Relaxed structures: P63/mmc SrIn2P2(0001) on Fm-3m CaO(100)

5 cells of SrIn2P2(0001) on 6 of CaO(100), with [1-100] along [011]; the film is strained by −1.0% and −4.7% in the plane and +1.9% along its normal. The learned potential PET-MAD placed the film on the substrate, for up to three pairs of terminations. DFT then relaxed up to 6 Å on each side of the interface, with the rest of the substrate held and the rest of the film rigid, and the same atoms of each slab alone.

The interface (48 Ca, 30 In, 48 O, 30 P and 15 Sr atoms), relaxed in r2SCAN+rVV10:
171
Lattice="-6.7783 0 0 -3.3892 -10.1675 0 0 0 57.6" pbc="T T F"
Ca -8.472 -8.476 6.678
Ca -5.083 -8.476 6.678
O -6.779 -6.781 6.708
O -3.39 -6.781 6.708
Ca -8.472 -5.087 6.678
Ca -5.083 -5.087 6.678
O -6.779 -3.392 6.708
O -3.39 -3.392 6.708
Ca -5.083 -1.698 6.678
Ca -1.694 -1.698 6.678
O -3.39 -0.003 6.708
O -0.001 -0.003 6.708
Ca -6.778 -6.779 9.043
Ca -3.389 -6.779 9.043
Ca -6.778 -3.39 9.043
Ca -3.389 -3.39 9.043
Ca -6.778 -0.001 9.043
Ca -3.389 -0.001 9.043
O -8.474 -8.473 9.053
O -5.085 -8.473 9.053
O -5.085 -5.084 9.053
O -1.695 -5.084 9.053
O -5.085 -1.695 9.053
O -1.695 -1.695 9.053
Ca -8.473 -8.473 11.435
Ca -5.084 -8.473 11.435
O -6.778 -6.778 11.435
O -3.389 -6.778 11.435
Ca -5.084 -5.084 11.435
Ca -1.695 -5.084 11.435
O -6.778 -3.389 11.435
O -3.389 -3.389 11.435
Ca -5.084 -1.695 11.435
Ca -1.695 -1.695 11.435
O -3.389 0 11.435
O 0 0 11.435
O -8.473 -8.473 13.832
O -5.084 -8.473 13.832
Ca -6.778 -6.778 13.832
Ca -3.389 -6.778 13.832
O -5.084 -5.084 13.832
O -1.695 -5.084 13.832
Ca -6.778 -3.389 13.832
Ca -3.389 -3.389 13.832
O -5.084 -1.695 13.832
O -1.695 -1.695 13.832
Ca -3.389 0 13.832
Ca 0 0 13.832
Ca -8.473 -8.473 16.228
Ca -5.084 -8.473 16.228
O -6.778 -6.778 16.228
O -3.389 -6.778 16.228
Ca -5.084 -5.084 16.228
Ca -1.695 -5.084 16.228
O -6.778 -3.389 16.228
O -3.389 -3.389 16.228
Ca -5.084 -1.695 16.228
Ca -1.695 -1.695 16.228
O -3.389 0 16.228
O 0 0 16.228
O -8.473 -8.473 18.625
O -5.084 -8.473 18.625
Ca -6.778 -6.778 18.625
Ca -3.389 -6.778 18.625
O -5.084 -5.084 18.625
O -1.695 -5.084 18.625
Ca -6.778 -3.389 18.625
Ca -3.389 -3.389 18.625
O -5.084 -1.695 18.625
O -1.695 -1.695 18.625
Ca -3.389 0 18.625
Ca 0 0 18.625
Ca -8.466 -8.466 20.983
Ca -5.098 -8.476 21.023
O -6.803 -6.808 21.02
O -3.373 -6.816 21.01
Ca -5.087 -5.078 20.996
Ca -1.698 -5.089 20.996
O -6.763 -3.351 21.01
O -3.414 -3.36 21.02
Ca -5.077 -1.701 20.983
Ca -1.709 -1.691 21.024
O -6.716 0 21.081
O -3.457 0 21.09
O -8.495 -5.153 23.226
O -5.106 -5.013 23.225
O -5.1 -8.462 23.251
O -1.71 -1.706 23.252
Ca -3.447 -6.739 23.414
Ca -6.836 -3.428 23.414
Ca -6.725 -6.704 23.475
Ca -3.337 -3.463 23.474
Ca -0.077 0 23.498
Ca -3.272 0 23.614
O -8.47 -8.412 24.004
O -5.081 -1.755 24.004
In -8.437 -8.177 26.204
In -4.87 -6.181 26.22
In -1.482 -3.988 26.222
In -5.047 -1.989 26.204
In -4.79 -10.166 26.287
P -3.832 0.001 27.247
P -7.243 -6.155 27.297
P -3.854 -4.012 27.297
P -3.788 -8.139 27.61
P -7.178 -2.029 27.608
Sr -6.112 -8.152 29.373
Sr -2.716 -6.04 29.395
Sr -6.105 -4.127 29.395
Sr -2.723 -2.015 29.373
Sr -6.078 0 29.488
P -8.39 -8.134 31.384
P -5.001 -6.101 31.384
P -1.612 -4.067 31.384
P -5.001 -2.034 31.384
P -1.612 0 31.384
In -3.897 -8.135 32.558
In -7.287 -6.102 32.558
In -3.897 -4.068 32.558
In -7.287 -2.035 32.558
In -3.897 -0.001 32.558
In -3.896 -8.137 35.335
In -7.285 -6.104 35.335
In -3.896 -4.071 35.335
In -7.285 -2.037 35.335
In -3.896 -0.004 35.335
P -8.388 -8.137 36.509
P -4.999 -6.103 36.509
P -1.61 -4.07 36.509
P -4.999 -2.036 36.509
P -1.61 -0.003 36.509
Sr -6.115 -8.135 38.501
Sr -2.726 -6.101 38.501
Sr -6.115 -4.068 38.501
Sr -2.726 -2.034 38.501
Sr -6.115 -0.001 38.501
P -3.843 -8.137 40.495
P -7.232 -6.104 40.495
P -3.843 -4.07 40.495
P -7.232 -2.037 40.495
P -3.843 -0.003 40.495
In -8.336 -8.136 41.668
In -4.947 -6.103 41.668
In -1.558 -4.069 41.668
In -4.947 -2.036 41.668
In -1.558 -0.002 41.668
In -4.95 -10.166 44.446
In -8.339 -8.132 44.446
In -4.95 -6.099 44.446
In -1.561 -4.065 44.446
In -4.95 -2.032 44.446
P -7.235 -10.166 45.623
P -3.846 -8.133 45.623
P -7.235 -6.099 45.623
P -3.846 -4.066 45.623
P -7.235 -2.032 45.623
Sr -6.132 -8.135 47.66
Sr -2.743 -6.101 47.66
Sr -6.132 -4.068 47.66
Sr -2.743 -2.034 47.66
Sr -6.132 -0.001 47.66
P -8.424 -8.135 49.614
P -5.034 -6.102 49.614
P -1.645 -4.068 49.614
P -5.034 -2.034 49.614
P -1.645 -0.001 49.614
In -3.943 -8.134 50.868
In -7.332 -6.1 50.868
In -3.943 -4.067 50.868
In -7.332 -2.033 50.868
In -3.943 0 50.868

The strained slab of P63/mmc SrIn2P2(0001) alone (30 In, 30 P and 15 Sr atoms), relaxed in r2SCAN+rVV10:
75
Lattice="-6.7783 0 0 -3.3892 -10.1675 0 0 0 38.4" pbc="T T F"
In -8.192 -8.22 6.54
In -4.885 -1.97 6.603
In -1.546 -4.044 7.196
In -4.96 -6.111 7.648
In -1.612 -0.009 7.68
P -3.669 -8.145 8.209
P -7.315 -6.141 8.293
P -3.86 -4.016 8.315
P -7.125 -2.041 8.28
P -3.934 0 8.366
Sr -6.154 -8.143 10.334
Sr -2.701 -6.107 10.35
Sr -6.135 -4.033 10.326
Sr -2.76 -2.053 10.306
Sr -6.078 -0.003 10.339
P -8.41 -8.135 12.308
P -5.021 -6.102 12.308
P -1.631 -4.068 12.308
P -5.021 -2.035 12.308
P -1.631 -0.001 12.308
In -3.917 -8.136 13.482
In -7.306 -6.103 13.482
In -3.917 -4.069 13.482
In -7.306 -2.036 13.482
In -3.917 -0.002 13.482
In -3.916 -8.139 16.259
In -7.305 -6.105 16.259
In -3.916 -4.072 16.259
In -7.305 -2.038 16.259
In -3.916 -0.005 16.259
P -8.408 -8.138 17.433
P -5.019 -6.104 17.433
P -1.629 -4.071 17.433
P -5.019 -2.037 17.433
P -1.629 -0.004 17.433
Sr -6.135 -8.136 19.425
Sr -2.746 -6.102 19.425
Sr -6.135 -4.069 19.425
Sr -2.746 -2.035 19.425
Sr -6.135 -0.002 19.425
P -3.863 -8.138 21.419
P -7.252 -6.105 21.419
P -3.863 -4.071 21.419
P -7.252 -2.038 21.419
P -3.863 -0.004 21.419
In -8.356 -8.137 22.592
In -4.967 -6.104 22.592
In -1.577 -4.07 22.592
In -4.967 -2.037 22.592
In -1.577 -0.003 22.592
In -8.359 -8.133 25.37
In -4.97 -6.1 25.37
In -1.58 -4.066 25.37
In -4.97 -2.033 25.37
In -1.58 0.001 25.37
P -3.865 -8.134 26.547
P -7.255 -6.101 26.547
P -3.865 -4.067 26.547
P -7.255 -2.033 26.547
P -3.865 0 26.547
Sr -6.152 -8.136 28.584
Sr -2.763 -6.102 28.584
Sr -6.152 -4.069 28.584
Sr -2.763 -2.035 28.584
Sr -6.152 -0.002 28.584
P -8.443 -8.136 30.539
P -5.054 -6.103 30.539
P -1.665 -4.069 30.539
P -5.054 -2.036 30.539
P -1.665 -0.002 30.539
In -3.962 -8.135 31.792
In -7.351 -6.102 31.792
In -3.962 -4.068 31.792
In -7.351 -2.034 31.792
In -3.962 -0.001 31.792
